Relaxed structures: I41md NbAs(001) on C2/m Sc2Si2O7(010)

5 cells of NbAs(001) on 2 of Sc2Si2O7(010), with [1-10] along [001]; the film is strained by +4.6% and −4.7% in the plane and +0.5% along its normal. The learned potential PET-MAD placed the film on the substrate, for up to three pairs of terminations. DFT then relaxed up to 6 Å on each side of the interface, with the rest of the substrate held and the rest of the film rigid, and the same atoms of each slab alone.

The strained slab of I41md NbAs(001) alone (20 As and 20 Nb atoms), relaxed in r2SCAN+rVV10:
40
Lattice="4.681 0 0 1.8149 12.7063 0 0 0 23.04" pbc="T T F"
Nb 0.9 1.521 6.647
Nb 3.136 4.062 6.647
Nb 5.371 6.604 6.647
Nb 2.925 9.145 6.647
Nb 5.161 11.686 6.647
As 3.241 1.521 7.448
As 0.795 4.062 7.448
As 3.03 6.604 7.448
As 5.266 9.145 7.448
As 2.82 11.686 7.448
Nb 4.463 0.25 9.404
Nb 2.018 2.792 9.404
Nb 4.253 5.333 9.404
Nb 1.808 7.874 9.404
Nb 4.043 10.415 9.404
As 2.123 0.25 10.404
As 4.358 2.792 10.404
As 1.913 5.333 10.404
As 4.148 7.874 10.404
As 1.702 10.415 10.404
Nb 3.24 1.521 12.376
Nb 0.795 4.062 12.376
Nb 3.03 6.604 12.376
Nb 5.266 9.145 12.376
Nb 2.82 11.686 12.376
As 0.899 1.522 13.358
As 3.134 4.064 13.358
As 5.369 6.605 13.358
As 2.924 9.146 13.358
As 5.159 11.687 13.358
Nb 2.121 0.25 15.319
Nb 4.356 2.791 15.319
Nb 1.91 5.333 15.319
Nb 4.146 7.874 15.319
Nb 1.7 10.415 15.319
As 4.46 0.25 16.295
As 2.014 2.792 16.295
As 4.249 5.333 16.295
As 1.804 7.874 16.295
As 4.039 10.415 16.295
